Relaxed structures from a DFT study of CH3C(C)CH2 adsorbed on Si-terminated TaSi2(10-12)

They can include metastable forms and reference structures, such as a clean host or a free molecule. Learned potentials proposed many of the starting structures, and made any amorphous part.

A slab (C4H5Si60Ta27), relaxed in rev-vdW-DF2 with the first 45 atoms held:
96
Lattice="14.3049 0 0 -4.6427 10.6756 0 0 0 25" pbc="T T F"
Si 10.787 1.638 6
Si 6.519 2.264 6.038
Si -0.298 5.197 6
Si 9.74 5.822 6.038
Si 2.923 8.755 6
Si -1.344 9.381 6.038
Si 13.721 0.529 6.488
Si 2.636 4.087 6.488
Si 5.857 7.646 6.488
Ta 8.317 0.564 6.88
Si 4.068 1.101 6.86
Ta 11.538 4.123 6.88
Si 7.289 4.66 6.86
Ta 0.454 7.681 6.88
Si 10.509 8.218 6.86
Ta 0.257 3.004 7.31
Ta 3.478 6.563 7.31
Ta 6.698 10.121 7.31
Ta 1.67 0.107 7.74
Ta 4.891 3.665 7.74
Ta 8.112 7.224 7.74
Si 9.069 3.049 7.759
Si -2.015 6.607 7.759
Si 1.205 10.166 7.759
Si 12.182 1.921 8.132
Si 1.098 5.48 8.132
Si 4.319 9.038 8.132
Si 6.761 2.045 8.581
Si 2.493 2.671 8.62
Si 9.981 5.604 8.581
Si 5.714 6.229 8.62
Si -1.103 9.162 8.581
Si 8.935 9.788 8.62
Si 9.695 0.936 9.069
Si -1.389 4.494 9.069
Si 1.831 8.053 9.069
Si 0.042 1.508 9.442
Si 3.263 5.067 9.442
Si 6.483 8.625 9.442
Ta 4.291 0.971 9.461
Ta 7.512 4.53 9.461
Ta 10.733 8.088 9.461
Ta 10.536 3.411 9.891
Ta -0.548 6.97 9.891
Ta 2.672 10.528 9.891
Ta 11.949 0.517 10.295
Si 5.039 3.438 10.306
Ta 0.863 4.071 10.292
Si 8.274 7 10.347
Ta 4.081 7.624 10.322
Si -2.802 10.563 10.314
Si 8.183 2.322 10.686
Si 11.407 5.878 10.691
Si 0.323 9.443 10.701
Si 12.765 3.085 11.163
Si 5.96 6.005 11.166
Si 1.701 6.635 11.166
Si 9.152 9.595 11.216
Si 4.923 10.182 11.172
Si 2.7 2.451 11.251
Si 5.643 1.349 11.719
Si 8.87 4.911 11.7
Si -2.205 8.455 11.734
Ta 0.273 1.432 12.008
Ta 3.491 4.943 12.023
Ta 6.78 8.49 12.072
Si 10.388 1.929 12.216
Si -0.664 5.468 12.184
Si 2.538 9.051 12.181
Ta 3.332 0.224 12.397
Ta 6.534 3.755 12.369
Ta 9.767 7.396 12.466
Ta 7.922 0.901 12.818
Ta 11.126 4.49 12.844
Ta 0.061 8.028 12.849
Si 12.171 0.315 12.923
Si 1.127 3.849 12.933
Si 4.428 7.328 13.009
Si -3.666 9.877 13.146
Si 4.126 2.644 13.245
Si 6.558 6.08 13.508
Si 12.806 2.696 13.576
Si 8.861 3.3 13.614
Si 1.759 6.258 13.571
Si -2.137 6.795 13.617
Si 4.847 9.706 13.592
Si 1.017 10.421 13.614
C 7.837 7.432 13.709
C 8.875 7.546 14.639
C 9.723 8.795 14.62
H 9.023 9.649 14.771
H 10.488 8.762 15.409
H 8.607 5.66 15.661
C 9.031 6.657 15.845
H 10.084 6.539 16.137
H 8.492 7.108 16.698

A slab (C4H5Si60Ta27), relaxed in rev-vdW-DF2 with the first 45 atoms held:
96
Lattice="14.3049 0 0 -4.6427 10.6756 0 0 0 25" pbc="T T F"
Si 10.787 1.638 6
Si 6.519 2.264 6.038
Si -0.298 5.197 6
Si 9.74 5.822 6.038
Si 2.923 8.755 6
Si -1.344 9.381 6.038
Si 13.721 0.529 6.488
Si 2.636 4.087 6.488
Si 5.857 7.646 6.488
Ta 8.317 0.564 6.88
Si 4.068 1.101 6.86
Ta 11.538 4.123 6.88
Si 7.289 4.66 6.86
Ta 0.454 7.681 6.88
Si 10.509 8.218 6.86
Ta 0.257 3.004 7.31
Ta 3.478 6.563 7.31
Ta 6.698 10.121 7.31
Ta 1.67 0.107 7.74
Ta 4.891 3.665 7.74
Ta 8.112 7.224 7.74
Si 9.069 3.049 7.759
Si -2.015 6.607 7.759
Si 1.205 10.166 7.759
Si 12.182 1.921 8.132
Si 1.098 5.48 8.132
Si 4.319 9.038 8.132
Si 6.761 2.045 8.581
Si 2.493 2.671 8.62
Si 9.981 5.604 8.581
Si 5.714 6.229 8.62
Si -1.103 9.162 8.581
Si 8.935 9.788 8.62
Si 9.695 0.936 9.069
Si -1.389 4.494 9.069
Si 1.831 8.053 9.069
Si 0.042 1.508 9.442
Si 3.263 5.067 9.442
Si 6.483 8.625 9.442
Ta 4.291 0.971 9.461
Ta 7.512 4.53 9.461
Ta 10.733 8.088 9.461
Ta 10.536 3.411 9.891
Ta -0.548 6.97 9.891
Ta 2.672 10.528 9.891
Ta 11.952 0.516 10.3
Si 5.037 3.44 10.303
Ta 0.861 4.075 10.3
Si 8.269 7.034 10.316
Ta 4.098 7.644 10.328
Si -2.817 10.56 10.311
Si 8.182 2.315 10.666
Si 11.407 5.881 10.692
Si 0.311 9.441 10.694
Si 12.778 3.085 11.168
Si 1.687 6.646 11.173
Si 4.902 10.19 11.203
Si 2.684 2.451 11.268
Si 9.136 9.569 11.262
Si 5.909 6.028 11.356
Si 5.628 1.349 11.719
Si 8.907 4.869 11.668
Si -2.215 8.489 11.719
Ta 0.267 1.398 12.035
Ta 3.494 4.955 12.016
Ta 6.722 8.532 12.021
Si 10.377 1.983 12.154
Si -0.695 5.491 12.196
Si 2.513 9.078 12.226
Ta 6.552 3.749 12.335
Ta 3.313 0.228 12.391
Ta 9.787 7.329 12.378
Ta 7.909 0.949 12.807
Ta 11.125 4.491 12.848
Ta 0.044 8.037 12.836
Si 12.114 0.348 12.94
Si 1.106 3.838 12.937
Si 4.12 7.368 12.983
Si 4.163 2.675 13.237
Si 7.527 6.221 13.261
Si -3.744 9.766 13.255
Si 12.783 2.694 13.579
Si 8.846 3.324 13.627
Si 1.682 6.2 13.588
Si -2.211 6.886 13.619
Si 1.001 10.449 13.639
Si 5.152 10.13 13.689
C 5.4 8.293 14.01
H 5.701 5.685 14.932
C 6.355 7.757 14.893
C 6.605 6.306 14.982
H 7.074 9.686 15.613
H 8.258 8.353 15.705
H 7.251 6.009 15.816
C 7.189 8.61 15.8
H 6.898 8.401 16.845

A slab (C4H5Si60Ta27), relaxed in rev-vdW-DF2 with the first 45 atoms held:
96
Lattice="14.3049 0 0 -4.6427 10.6756 0 0 0 25" pbc="T T F"
Si 10.787 1.638 6
Si 6.519 2.264 6.038
Si -0.298 5.197 6
Si 9.74 5.822 6.038
Si 2.923 8.755 6
Si -1.344 9.381 6.038
Si 13.721 0.529 6.488
Si 2.636 4.087 6.488
Si 5.857 7.646 6.488
Ta 8.317 0.564 6.88
Si 4.068 1.101 6.86
Ta 11.538 4.123 6.88
Si 7.289 4.66 6.86
Ta 0.454 7.681 6.88
Si 10.509 8.218 6.86
Ta 0.257 3.004 7.31
Ta 3.478 6.563 7.31
Ta 6.698 10.121 7.31
Ta 1.67 0.107 7.74
Ta 4.891 3.665 7.74
Ta 8.112 7.224 7.74
Si 9.069 3.049 7.759
Si -2.015 6.607 7.759
Si 1.205 10.166 7.759
Si 12.182 1.921 8.132
Si 1.098 5.48 8.132
Si 4.319 9.038 8.132
Si 6.761 2.045 8.581
Si 2.493 2.671 8.62
Si 9.981 5.604 8.581
Si 5.714 6.229 8.62
Si -1.103 9.162 8.581
Si 8.935 9.788 8.62
Si 9.695 0.936 9.069
Si -1.389 4.494 9.069
Si 1.831 8.053 9.069
Si 0.042 1.508 9.442
Si 3.263 5.067 9.442
Si 6.483 8.625 9.442
Ta 4.291 0.971 9.461
Ta 7.512 4.53 9.461
Ta 10.733 8.088 9.461
Ta 10.536 3.411 9.891
Ta -0.548 6.97 9.891
Ta 2.672 10.528 9.891
Ta 11.95 0.513 10.294
Si 5.043 3.439 10.314
Ta 0.868 4.071 10.332
Si 8.284 7.021 10.317
Ta 4.09 7.629 10.291
Si -2.822 10.56 10.313
Si 8.214 2.295 10.66
Si 11.392 5.888 10.705
Si 0.311 9.437 10.687
Si 2.752 2.461 11.187
Si 12.783 3.081 11.177
Si 5.948 6.018 11.237
Si 1.707 6.633 11.173
Si 4.901 10.2 11.161
Si 9.145 9.576 11.255
Si 5.642 1.322 11.687
Si -2.237 8.48 11.723
Si 8.852 4.923 11.776
Ta 0.282 1.403 12.031
Ta 6.717 8.555 12.005
Ta 3.562 4.983 12.085
Si 10.405 1.935 12.194
Si -0.691 5.496 12.188
Si 2.51 9.052 12.2
Ta 6.573 3.729 12.336
Ta 3.321 0.223 12.387
Ta 9.746 7.349 12.414
Ta 7.906 0.931 12.828
Ta 0.041 8.032 12.822
Si 12.2 0.291 12.931
Ta 11.134 4.479 12.853
Si 4.322 7.473 12.902
Si 1.259 3.751 13.012
Si 7.252 6.319 13.279
Si -3.752 9.774 13.263
Si 3.582 2.591 13.492
Si 12.794 2.668 13.578
Si 8.89 3.277 13.617
Si 1.591 6.153 13.572
Si -2.219 6.873 13.613
Si 4.97 9.848 13.578
Si 1.006 10.421 13.626
C 4.903 3.938 13.722
C 4.971 4.947 14.687
C 6.247 5.753 14.875
H 6.942 5.108 15.451
H 6.058 6.648 15.494
H 3.088 4.481 15.666
C 3.998 5.077 15.827
H 3.718 6.128 16.005
H 4.487 4.719 16.751
